Relaxed point defects in AgHg2InSe4 (Cm)

Each is one defect in a periodic cell, named by the atoms that it adds and removes. Nearby atoms may have rearranged, and its site needn't be the most stable one. Unless it was free, the lattice is the bulk crystal's, which may come from another functional.

Hg in place of one In atom (Ag6Hg13In5Se24, charge -1), relaxed in r2SCAN+rVV10:
48
Lattice="4.5114 -6.4344 6.6884 4.5114 6.4344 6.6884 -11.2742 -6.4344 6.5613" pbc="T T T"
Ag -0.024 -0.005 0.087
In -1.661 -2.147 3.041
Se -1.682 -4.29 4.625
Se -1.706 -0.001 4.641
Se -5.652 -4.295 5.44
Se 2.22 -2.144 5.478
Se 2.216 2.146 5.478
Hg 0.721 -4.284 5.737
Hg 0.717 -0.001 5.701
Ag -3.374 -4.244 6.718
Ag 4.492 -2.159 6.774
Ag 4.487 2.157 6.776
Se -2.905 -6.439 7.96
Se -3.033 -2.118 8.132
Se 4.863 -4.297 8.18
Se 4.874 -0.002 8.162
Se 4.864 4.292 8.183
Se -7.398 -6.429 8.455
Se 0.538 -4.291 8.545
Se 0.547 0.002 8.53
Hg -8.63 -8.55 9.472
Hg -4.952 -6.453 9.528
Hg -8.631 -4.301 9.473
Hg -0.84 -6.442 9.561
Hg -0.777 -2.141 9.565
Hg -0.774 2.151 9.568
In 2.849 -4.293 9.724
In -5.037 -2.177 9.722
In 2.861 -0.002 9.719
Se -5.087 -8.609 11.285
Se -5.093 -4.276 11.281
Se 2.826 -2.148 11.309
Se -5.068 -0.007 11.274
Se -1.193 -6.435 12.122
Se -1.147 -2.143 12.125
Se 6.729 0 12.166
Hg -2.697 -8.61 12.319
Hg -2.703 -4.263 12.311
Hg 5.229 -2.147 12.41
Hg -2.679 0.001 12.418
Ag 1.069 -6.432 13.394
Ag 1.13 -2.197 13.396
Se 1.482 -4.315 14.823
Se -2.818 -8.573 15.164
Se -2.814 -4.285 15.161
Se 5.057 -2.146 15.228
Hg -4.125 -6.421 16.163
In -0.524 -4.276 16.412

In in place of one Se atom (Ag6Hg12In7Se23, charge +1), relaxed in r2SCAN+rVV10:
48
Lattice="4.5114 -6.4344 6.6884 4.5114 6.4344 6.6884 -11.2742 -6.4344 6.5613" pbc="T T T"
Ag -0.045 -0.02 0.104
In -1.732 -2.166 3.111
Se -1.686 -4.286 4.73
Se -1.728 -0.008 4.707
Se -5.729 -4.224 5.373
Se 2.22 2.181 5.439
Se 2.219 -2.168 5.462
Hg 0.785 0.008 5.522
Hg 0.721 -4.303 5.896
Ag -3.521 -4.266 6.708
Ag 4.464 -2.1 6.787
Ag 4.434 2.069 6.798
Ag -2.997 0.015 7.041
Se -3.178 -6.42 8.06
Se 4.721 -4.28 8.16
Se -2.986 -2.246 8.229
Se 4.911 -0.014 8.223
Se 4.739 4.251 8.165
Se -7.612 -6.437 8.443
Se 0.735 -0.001 8.467
Se 0.411 -4.419 8.714
Hg -8.792 -8.74 9.434
Hg -8.801 -4.14 9.408
In -5.266 -6.448 9.519
Hg -0.568 -2.03 9.523
Hg -0.538 2.033 9.549
In -5.063 -2.187 9.747
In 2.774 -4.283 9.814
In 2.962 -0.01 9.866
Hg -1.096 -6.401 9.992
Se -5.11 -8.507 11.239
Se -5.127 -4.379 11.246
Se -5.079 -0.004 11.287
Se 2.831 -2.158 11.425
Hg -2.446 -8.394 11.473
Hg -2.5 -4.398 11.558
Se -1.187 -2.195 12.059
Se 6.734 0.005 12.161
Hg -2.659 0.004 12.402
Hg 5.235 -2.122 12.609
Ag 1.008 -2.16 13.417
In -1.256 -6.441 13.614
Se 1.544 -4.175 14.938
Se -2.741 -8.558 15.005
Se -2.745 -4.306 15.004
Se 4.93 -2.016 15.395
Hg -4.075 -6.439 16.176
In -0.544 -4.255 16.431

In in place of one Se atom (Ag6Hg12In7Se23, charge +3), loosely relaxed in r2SCAN+rVV10:
48
Lattice="4.5114 -6.4344 6.6884 4.5114 6.4344 6.6884 -11.2742 -6.4344 6.5613" pbc="T T T"
Ag 0.042 -0.041 0.117
In -1.624 -2.159 3.106
Se -1.657 -4.301 4.676
Se -1.75 0.003 4.667
Se -5.539 -4.291 5.378
Se 2.241 -2.112 5.493
Se 2.242 2.154 5.488
Hg 0.716 0.024 5.641
Hg 0.778 -4.27 5.657
Ag -3.31 -4.396 6.722
Ag 4.408 -2.194 6.895
Ag -3.256 -0.002 6.856
Ag 4.408 2.124 6.892
Se -3.154 -2.22 8.098
Se -2.958 -6.443 8.229
Se 4.87 -4.337 8.188
Se 4.822 -0.029 8.176
Se 4.876 4.273 8.193
Se -7.271 -6.428 8.417
Se 0.598 -4.115 8.529
Se 0.575 0.006 8.48
Hg -0.398 -6.432 8.935
Hg -8.721 -8.42 9.506
Hg -8.723 -4.43 9.501
Hg -0.881 -1.99 9.457
Hg -0.864 2.011 9.462
In -5.009 -6.434 9.693
In 2.882 -4.272 9.792
In -5.108 -2.165 9.757
In 2.84 0.002 9.785
Se -5.216 -8.544 11.331
Se -5.21 -4.325 11.333
Se -5.022 -0.001 11.315
Se 2.856 -2.13 11.363
Se -1.026 -2.135 12.064
Hg -2.952 -9.138 12.325
Hg -2.947 -3.724 12.33
Hg 5.295 -2.116 12.333
Hg -2.57 0.002 12.3
Se 6.791 0.023 12.252
In -1.564 -6.436 13.346
Ag 1.201 -2.057 13.407
Se 1.368 -4.223 14.794
Se -2.847 -8.501 15.121
Se -2.845 -4.352 15.118
Se 5.12 -2.308 15.208
Hg -4.339 -6.419 16.259
In -0.592 -4.273 16.444

In in place of one Se atom (Ag6Hg12In7Se23, charge -1), relaxed in r2SCAN+rVV10:
48
Lattice="4.5114 -6.4344 6.6884 4.5114 6.4344 6.6884 -11.2742 -6.4344 6.5613" pbc="T T T"
Ag 0.03 -0.019 0.066
In -1.611 -2.249 3.017
Se -1.565 -0.055 4.59
Se -1.675 -4.322 4.692
Se 2.299 2.128 5.408
Se -5.966 -3.951 5.461
Se 2.204 -2.201 5.614
Hg 0.826 0.011 5.787
Hg 0.698 -4.356 5.929
Ag -3.668 -4.442 6.529
Ag 4.552 2.073 6.761
Ag -2.849 -0.043 6.99
Se -3.194 -6.583 7.885
Se -3.05 -2.338 8.026
Se 4.896 -4.285 8.138
Se 4.902 4.246 8.139
Se 4.859 -0.027 8.245
Se -7.513 -6.466 8.397
Se 0.489 -0.034 8.644
Se 0.482 -4.405 8.707
Hg -8.553 -4.188 9.406
In -5.167 -6.468 9.509
Hg -8.748 -8.571 9.618
Hg -0.819 -2.203 9.599
In -5.051 -2.124 9.624
In 2.887 -4.269 9.681
Hg -0.66 2.163 9.735
Hg -1.14 -7.024 9.759
In 2.843 -0.038 9.796
Se -5.19 -4.317 11.109
Se -5.053 -8.511 11.207
Se -5.043 0.007 11.216
Se 2.791 -2.197 11.374
In -0.069 -5.229 11.769
Se -1.616 -2.285 12.082
Hg -2.525 -7.649 12.175
Se 6.728 -0.045 12.215
Hg -2.573 0.145 12.329
Hg 5.245 -2.219 12.374
Hg -2.909 -4.881 12.558
Ag 0.719 -2.342 13.201
Ag -6.692 -8.551 13.291
Se 1.539 -4.214 14.861
Se -2.799 -8.49 15.005
Se 5.168 -2.323 15.134
Se -2.879 -4.232 15.28
Hg -4.083 -6.472 16.225
In -0.527 -4.241 16.391

In in place of one Se atom (Ag6Hg12In7Se23, charge -3), loosely relaxed in r2SCAN+rVV10:
48
Lattice="4.5114 -6.4344 6.6884 4.5114 6.4344 6.6884 -11.2742 -6.4344 6.5613" pbc="T T T"
In -1.553 -2.197 3.07
Se -1.658 -4.311 4.723
Se -1.403 -0.045 4.683
Se 2.112 2.109 5.401
Se -6.086 -4.215 5.554
Se 2.251 -2.261 5.553
Hg 0.742 -4.411 5.97
Hg 0.9 -0.107 6.127
Ag -3.71 -4.39 6.552
Ag 4.383 2.129 6.691
Se -3.021 -2.18 7.919
Se -3.125 -6.371 8.149
Se 4.807 -4.334 8.085
Se 4.825 0.046 8.227
Se 4.932 4.21 8.161
Se -7.659 -6.464 8.296
Se 0.61 -4.378 8.662
Se 0.579 -8.448 8.76
Se 0.458 0.014 8.822
In -5.335 -6.438 9.397
Hg -8.679 -4.122 9.375
Hg -0.903 -2.292 9.528
In -5.076 -1.979 9.488
Hg -8.57 -8.613 9.571
Hg -0.854 2.357 9.727
In 2.953 -4.285 9.816
In 2.856 -0.04 9.858
Hg -2.244 -7.914 10.806
Se -5.637 -4.165 10.845
Hg -0.192 -5.85 10.893
Se -5.183 -8.431 11.167
Se -4.769 -0.02 11.207
Se 2.868 -2.172 11.46
Hg -3.466 -5.127 12.076
Se -1.407 -2.68 12.054
Se 6.817 -0.093 12.194
Hg -1.924 -0.255 12.323
Hg 5.261 -2.177 12.781
Ag -6.536 -0.103 13.19
Ag -6.68 -8.534 13.344
Ag 0.769 -1.946 13.325
Ag 1.255 -6.293 13.356
In -1.488 -6.45 13.457
Se 1.501 -4.121 14.792
Se -2.867 -8.495 14.895
Se -2.742 -4.314 15.225
Hg -4.107 -6.46 16.201
In -0.468 -4.227 16.489

In in place of one Se atom (Ag6Hg12In7Se23, charge -2, atomic moments summing to 0.7 μB), loosely relaxed in r2SCAN+rVV10:
48
Lattice="4.5114 -6.4344 6.6884 4.5114 6.4344 6.6884 -11.2742 -6.4344 6.5613" pbc="T T T"
In -1.546 -2.221 3.093
Se -1.396 -0.036 4.683
Se -1.633 -4.31 4.76
Se 2.184 2.166 5.415
Se -6.033 -4.133 5.492
Se 2.256 -2.256 5.591
Hg 0.752 -4.411 6.032
Hg 0.943 -0.049 6.046
Ag -3.702 -4.377 6.573
Ag -3.255 0.08 6.633
Ag 4.44 2.084 6.738
Se -2.978 -2.197 7.946
Se -3.155 -6.413 8.117
Se 4.826 -4.287 8.111
Se 4.909 4.224 8.146
Se -7.698 -6.451 8.287
Se 4.863 0.022 8.263
Se 0.561 -4.442 8.773
Se 0.504 0.014 8.773
In -5.37 -6.436 9.348
Hg -8.656 -4.124 9.38
In -5.015 -2.01 9.521
Hg -8.682 -8.592 9.592
Hg -0.823 -2.242 9.571
Hg -0.82 2.321 9.666
In 2.942 -4.272 9.818
In 2.876 -0.029 9.874
Hg -2.412 -7.899 10.745
Hg -0.146 -6.243 10.817
Se -5.609 -4.201 10.868
Se -5.156 -8.445 11.129
Se -4.826 -0.009 11.222
Se 2.834 -2.167 11.47
Hg -3.454 -5.145 12.077
Se -1.496 -2.626 12.057
Se 6.808 -0.076 12.233
Hg -2.074 -0.169 12.262
Hg 5.225 -2.164 12.722
Ag -6.568 -0.049 13.242
Ag -6.652 -8.512 13.315
Ag 0.705 -1.998 13.305
In -1.466 -6.335 13.522
Se 1.505 -4.156 14.762
Se -2.789 -8.428 14.905
Se -2.77 -4.258 15.242
Se 5.127 -2.049 15.415
Hg -4.076 -6.42 16.245
In -0.467 -4.252 16.447

In in place of one Ag atom (Ag5Hg12In7Se24, charge +2), loosely relaxed in r2SCAN+rVV10:
48
Lattice="4.5114 -6.4344 6.6884 4.5114 6.4344 6.6884 -11.2742 -6.4344 6.5613" pbc="T T T"
In -1.715 -2.14 3.066
Se -1.655 -4.285 4.625
Se -1.703 0 4.646
Se -5.635 -4.245 5.425
Se 2.243 -2.108 5.464
Se 2.24 2.12 5.468
Hg 0.695 0.004 5.733
Hg 0.692 -4.161 5.81
Ag -3.363 -4.254 6.711
Ag -3.416 -0.009 6.709
Ag 4.488 -2.15 6.787
Ag 4.488 2.153 6.789
Se -3.024 -6.441 8.038
Se -3.035 -2.124 8.127
Se 4.861 -4.36 8.152
Se 4.885 0.001 8.172
Se 4.861 4.364 8.152
Se -7.318 -6.432 8.444
Se 0.507 -4.29 8.542
Se 0.55 0.006 8.522
Hg -8.511 -8.56 9.512
Hg -8.506 -4.308 9.519
Hg -0.853 -6.424 9.559
In -5.064 -2.21 9.65
Hg -0.786 -2.104 9.554
Hg -0.777 2.127 9.551
In -4.994 -6.435 9.652
In 2.858 0 9.711
In 2.79 -4.299 9.754
Se -5.093 -8.561 11.264
Se -5.093 -4.309 11.267
Se 2.844 -2.148 11.315
Se -5.03 0.002 11.294
Se -1.166 -6.427 12.12
Se -1.13 -2.171 12.116
Se 6.685 0 12.145
Hg -2.659 -8.569 12.257
Hg -2.66 -4.285 12.266
Hg -2.522 0.013 12.356
Hg 5.187 -2.271 12.494
Ag 1.138 -2.201 13.409
In 8.951 -0.002 13.369
Se 1.48 -4.328 14.818
Se -2.851 -8.587 15.122
Se -2.853 -4.283 15.126
Se 5.023 -2.127 15.23
Hg -4.102 -6.44 16.117
In -0.552 -4.228 16.336

In in place of one Hg atom (Ag6Hg11In7Se24, charge +1), loosely relaxed in r2SCAN+rVV10:
48
Lattice="4.5114 -6.4344 6.6884 4.5114 6.4344 6.6884 -11.2742 -6.4344 6.5613" pbc="T T T"
Ag -0.01 -0.005 0.1
In -1.642 -2.131 3.062
Se -1.712 -4.296 4.619
Se -1.691 0 4.654
Se -5.632 -4.314 5.452
Se 2.22 -2.164 5.497
Se 2.215 2.173 5.495
Hg 0.714 -4.307 5.625
Hg 0.754 0.003 5.694
Ag -3.356 -4.297 6.732
Ag 4.49 -2.157 6.781
Ag 4.476 2.141 6.794
Se -3.032 -2.131 8.088
Se -2.981 -6.436 8.161
Se 4.868 -4.295 8.177
Se 4.876 -0.008 8.159
Se 4.869 4.286 8.175
Se -7.314 -6.432 8.479
Se 0.534 0.003 8.509
Se 0.509 -4.32 8.563
Hg -8.658 -8.563 9.491
In -0.734 -6.436 9.462
Hg -8.655 -4.295 9.49
Hg -0.829 -2.068 9.577
Hg -0.825 2.089 9.576
In -5.036 -6.437 9.73
In 2.864 -4.307 9.746
In -5.044 -2.143 9.657
In 2.849 0.001 9.699
Se -5.06 -8.596 11.278
Se -5.078 -4.277 11.277
Se 2.787 -2.138 11.305
Se -5.075 -0.001 11.261
Se -1.166 -6.436 11.983
Se -1.136 -2.138 12.138
Se 6.743 -0.001 12.185
Hg 5.216 -2.121 12.291
Hg -2.673 -0.004 12.337
Hg -2.655 -8.638 12.362
Hg -2.674 -4.249 12.35
Ag 1.058 -6.431 13.371
Ag 1.134 -2.135 13.417
Se 1.484 -4.298 14.776
Se -2.843 -8.567 15.148
Se -2.835 -4.289 15.144
Se 5.027 -2.111 15.245
Hg -4.156 -6.416 16.181
In -0.527 -4.297 16.348

In in place of one Hg atom (Ag6Hg11In7Se24, charge -1), relaxed in r2SCAN+rVV10:
48
Lattice="4.5114 -6.4344 6.6884 4.5114 6.4344 6.6884 -11.2742 -6.4344 6.5613" pbc="T T T"
In -1.593 -2.149 3.108
Se -1.726 -4.279 4.645
Se -1.513 0.004 4.703
Se -5.676 -4.305 5.352
Se 2.195 -2.152 5.443
Se 2.188 2.135 5.437
Hg 0.638 -4.35 5.774
In 0.814 -0.009 5.944
Ag -3.361 0.006 6.614
Ag -3.422 -4.301 6.69
Ag 4.445 -6.439 6.8
Ag 4.425 -2.121 6.779
Ag 4.416 2.125 6.771
Se -3.059 -6.432 8.092
Se 4.875 -4.275 8.113
Se -3.102 -2.131 8.053
Se 4.899 0.004 8.137
Se 4.877 4.27 8.119
Se -7.285 -6.434 8.46
Se 0.601 -4.303 8.526
Se 0.551 0.003 8.546
Hg -8.664 -8.546 9.419
Hg -8.668 -4.32 9.411
Hg -0.777 -6.428 9.493
Hg -0.84 -2.235 9.452
Hg -0.834 2.243 9.456
In -5.003 -6.429 9.738
In -5.029 -2.145 9.722
In 2.92 -4.274 9.798
In 2.918 0.008 9.786
Se -5.064 -8.573 11.295
Se -5.067 -4.281 11.295
Se 2.782 -2.138 11.33
Se -5.096 0.007 11.279
Se -1.165 -2.13 12.038
Se -1.162 -6.435 12.07
Se 6.737 -0.009 12.157
Hg -2.671 -0.002 12.305
Hg -2.642 -8.593 12.37
Hg -2.642 -4.28 12.364
Hg 5.145 -2.102 12.459
Ag 1.089 -2.129 13.377
Se 1.416 -4.295 14.743
Se -2.817 -8.582 15.181
Se -2.811 -4.279 15.178
Se 5.112 -2.123 15.212
Hg -4.142 -6.425 16.166
In -0.513 -4.278 16.411

Ag in place of one Hg atom (Ag13Hg23In12Se48, charge -1), relaxed in r2SCAN+rVV10:
96
Lattice="3.3814 12.8689 -6.6249 -3.3814 12.8689 6.6249 15.7856 0 0.1271" pbc="T T T"
Ag 3.353 12.869 -6.502
Se 3.74 10.716 -5.139
Se 11.625 12.869 -5.065
Se 3.739 15.024 -5.141
Se 15.198 10.72 -4.657
Se 7.292 12.874 -4.698
Se 15.197 15.026 -4.657
Hg 13.918 12.874 -3.651
Hg 13.897 8.59 -3.646
Hg 5.97 10.756 -3.632
Hg 5.968 14.995 -3.633
Hg 13.896 17.157 -3.646
In 9.603 8.589 -3.503
In 9.604 12.872 -3.507
In 9.602 17.155 -3.503
In 17.516 10.75 -3.436
In 17.516 14.992 -3.435
Se 1.686 4.298 -1.983
Se 1.725 8.59 -1.975
Se 1.642 12.871 -1.999
Se 1.724 17.152 -1.975
Se 1.685 21.445 -1.982
Se 9.58 6.444 -1.904
Se 9.572 10.729 -1.904
Se 9.57 15.014 -1.904
Se 9.58 19.299 -1.903
Se 13.496 4.29 -1.075
Se 5.586 6.435 -1.139
Se 13.495 8.584 -1.076
Se 5.549 10.845 -1.104
Se 13.491 12.871 -1.079
Se 5.547 14.899 -1.105
Se 13.495 17.157 -1.076
Se 5.585 19.308 -1.138
Se 13.496 21.451 -1.074
Hg 4.201 8.659 -0.953
Hg 4.199 17.085 -0.951
Hg 4.107 4.292 -0.901
Hg 12.011 6.436 -0.857
Hg 12.003 10.731 -0.866
Hg 12.001 15.01 -0.866
Hg 12.011 19.305 -0.857
Hg 4.107 21.451 -0.901
Hg 12.009 2.14 -0.845
Ag 3.941 12.871 -0.846
Hg 12.009 23.601 -0.845
Ag -0.029 4.296 0.106
Ag -0.017 8.59 0.09
Ag -0.019 12.869 0.103
Ag -0.016 17.149 0.09
Ag -0.03 21.445 0.108
Ag 7.846 2.145 0.174
Ag 7.84 6.444 0.175
Ag 7.799 10.708 0.154
Ag 7.795 15.03 0.154
Ag 7.839 19.294 0.175
Ag 7.847 23.593 0.174
Se 0.358 6.446 1.483
Se 0.367 10.725 1.5
Se 8.243 12.87 1.533
Se 0.367 15.015 1.499
Se 0.359 19.295 1.483
Se 8.236 4.294 1.557
Se 8.247 8.585 1.564
Se 8.246 17.153 1.564
Se 8.238 21.444 1.557
Se 3.906 4.267 1.928
Se 3.921 8.582 1.918
Se 3.955 12.874 1.888
Se 3.921 17.165 1.918
Se 3.907 21.481 1.928
Se 11.823 6.436 1.981
Se 11.82 10.731 1.979
Se 11.82 15.014 1.98
Se 11.824 19.31 1.981
Hg 2.632 6.433 2.923
Hg 2.666 10.776 2.924
Hg 2.665 14.973 2.924
Hg 2.633 19.316 2.923
Hg 10.52 8.585 2.982
Hg 10.487 12.874 2.973
Hg 10.519 17.163 2.982
In 6.224 8.578 3.123
In 6.245 12.872 3.124
In 6.223 17.166 3.123
In 14.139 6.415 3.187
In 14.134 10.727 3.183
In 14.134 15.017 3.182
In 14.14 19.328 3.187
Se 6.205 10.726 4.72
Se -1.692 12.872 4.653
Se 6.205 15.018 4.721
Se 2.208 10.725 5.488
Se 10.123 12.87 5.549
Se 2.208 15.017 5.487
Hg 0.726 12.871 5.751
